Relaxed point defects in LaNi2Al3 (P6/mmm)

Each is one defect in a periodic cell, named by the atoms that it adds and removes. Nearby atoms may have rearranged, and its site needn't be the most stable one. Unless it was free, the lattice is the bulk crystal's, which may come from another functional.

One La vacancy (Al27La8Ni18), relaxed in r2SCAN:
53
Lattice="-8.0664 -4.6572 0 8.0664 -4.6572 0 0 0 12.0969" pbc="T T T"
Ni 0 -6.401 0
La -2.689 -4.657 0
La 2.689 -4.657 0
Ni -5.543 -3.2 0
Ni 5.543 -3.2 0
Ni 0 -2.914 0
Ni -2.523 -1.457 0
Ni 2.523 -1.457 0
Al 0 -4.657 1.94
Al -4.033 -2.329 1.94
Al 4.033 -2.329 1.94
Al -1.351 -6.974 1.987
Al 1.351 -6.974 1.987
Al -5.364 -4.657 1.987
Al 5.364 -4.657 1.987
Al -1.351 -2.341 1.987
Al 1.351 -2.341 1.987
Ni 0 -6.265 3.995
La -2.689 -4.657 4.029
La 2.689 -4.657 4.029
Ni -5.426 -3.132 3.995
Ni 5.426 -3.132 3.995
Ni 0 -3.049 3.995
Ni -2.641 -1.525 3.995
Ni 2.641 -1.525 3.995
La 0 0 4.008
Al -1.345 -6.984 6.048
Al 1.345 -6.984 6.048
Al -5.376 -4.657 6.048
Al 0 -4.657 6.048
Al 5.376 -4.657 6.048
Al -4.033 -2.329 6.048
Al -1.345 -2.33 6.048
Al 1.345 -2.33 6.048
Al 4.033 -2.329 6.048
Ni 0 -6.265 8.102
La -2.689 -4.657 8.068
La 2.689 -4.657 8.068
Ni -5.426 -3.132 8.102
Ni 5.426 -3.132 8.102
Ni 0 -3.049 8.102
Ni -2.641 -1.525 8.102
Ni 2.641 -1.525 8.102
La 0 0 8.089
Al -1.351 -6.974 10.11
Al 1.351 -6.974 10.11
Al -5.364 -4.657 10.11
Al 5.364 -4.657 10.11
Al -1.351 -2.341 10.11
Al 1.351 -2.341 10.11
Al 0 -4.657 10.157
Al -4.033 -2.329 10.157
Al 4.033 -2.329 10.157

One Ni vacancy (Al27La9Ni17), relaxed in r2SCAN:
53
Lattice="-8.0664 -4.6572 0 8.0664 -4.6572 0 0 0 12.0969" pbc="T T T"
La 0 -9.243 0
La -2.627 -4.693 0
La 2.627 -4.693 0
Ni -5.334 -3.13 0
Ni 0 -3.055 0
Ni 5.334 -3.13 0
Ni -2.689 -1.552 0
Ni 2.689 -1.552 0
Al -5.366 -4.659 2.005
Al 5.366 -4.659 2.005
Al -4.026 -2.338 2.005
Al -1.34 -2.318 2.005
Al 1.34 -2.318 2.005
Al 4.026 -2.338 2.005
Al -1.364 -6.997 2.051
Al 1.364 -6.997 2.051
Al 0 -4.635 2.051
La 0 -9.31 4.024
Ni 0 -6.21 4.04
La -2.685 -4.659 4.024
La 2.685 -4.659 4.024
Ni -5.346 -3.123 4.035
Ni 0 -3.069 4.035
Ni 5.346 -3.123 4.035
Ni -2.689 -1.552 4.027
Ni 2.689 -1.552 4.027
Al -1.35 -6.989 6.048
Al 1.35 -6.989 6.048
Al -5.377 -4.659 6.048
Al 0 -4.651 6.048
Al 5.377 -4.659 6.048
Al -4.031 -2.328 6.048
Al -1.345 -2.327 6.048
Al 1.345 -2.327 6.048
Al 4.031 -2.328 6.048
La 0 -9.31 8.073
Ni 0 -6.21 8.057
La -2.685 -4.659 8.073
La 2.685 -4.659 8.073
Ni -5.346 -3.123 8.061
Ni 0 -3.069 8.061
Ni 5.346 -3.123 8.061
Ni -2.689 -1.552 8.07
Ni 2.689 -1.552 8.07
Al -1.364 -6.997 10.046
Al 1.364 -6.997 10.046
Al 0 -4.635 10.046
Al -5.366 -4.659 10.092
Al 5.366 -4.659 10.092
Al -4.026 -2.338 10.092
Al -1.34 -2.318 10.092
Al 1.34 -2.318 10.092
Al 4.026 -2.338 10.092

One Al vacancy (Al26La9Ni18), relaxed in r2SCAN:
53
Lattice="-8.0664 -4.6572 0 8.0664 -4.6572 0 0 0 12.0969" pbc="T T T"
Ni 0.044 -6.22 0.008
Ni 5.333 -6.22 0.008
La -8.033 -4.657 0.008
La -2.722 -4.657 0.008
Ni 0.044 -3.094 0.008
Ni 5.333 -3.094 0.008
Al -1.344 -6.986 2.016
Al 1.368 -6.977 2.016
Al 4.01 -6.977 2.016
Al -0.026 -4.657 2.016
Al 5.404 -4.657 2.016
Al -1.344 -2.329 2.016
Al 1.368 -2.337 2.016
Al 4.01 -2.337 2.016
Ni 0.044 -6.22 4.025
Ni 5.333 -6.22 4.025
La -8.033 -4.657 4.025
La -2.722 -4.657 4.025
Ni 0.044 -3.094 4.025
Ni 5.333 -3.094 4.025
Ni 2.689 -7.583 4.052
La 2.689 -4.657 4.068
Ni 2.689 -1.731 4.052
Al -1.344 -6.986 6.027
Al -5.378 -4.657 6.002
Al -0.019 -4.657 6.032
Al 5.396 -4.657 6.032
Al -1.344 -2.329 6.027
Al -4.023 -6.981 6.077
Al 1.334 -6.991 6.077
Al -4.023 -2.333 6.077
Al 1.334 -2.324 6.077
Ni -5.378 -6.178 8.065
Ni -0.016 -6.194 8.065
Ni 5.394 -6.194 8.065
La -2.682 -4.657 8.065
La 2.689 -4.657 8.065
La 8.06 -4.657 8.065
Ni -5.378 -3.136 8.065
Ni -0.016 -3.121 8.065
Ni 5.394 -3.121 8.065
Al -4.023 -6.981 10.052
Al -1.344 -6.986 10.102
Al 1.334 -6.991 10.052
Al -5.378 -4.657 10.128
Al -0.019 -4.657 10.097
Al 5.396 -4.657 10.097
Al -4.023 -2.333 10.052
Al -1.344 -2.329 10.102
Al 1.334 -2.324 10.052
Ni 2.689 -7.583 12.077
La 2.689 -4.657 12.061
Ni 2.689 -1.731 12.077
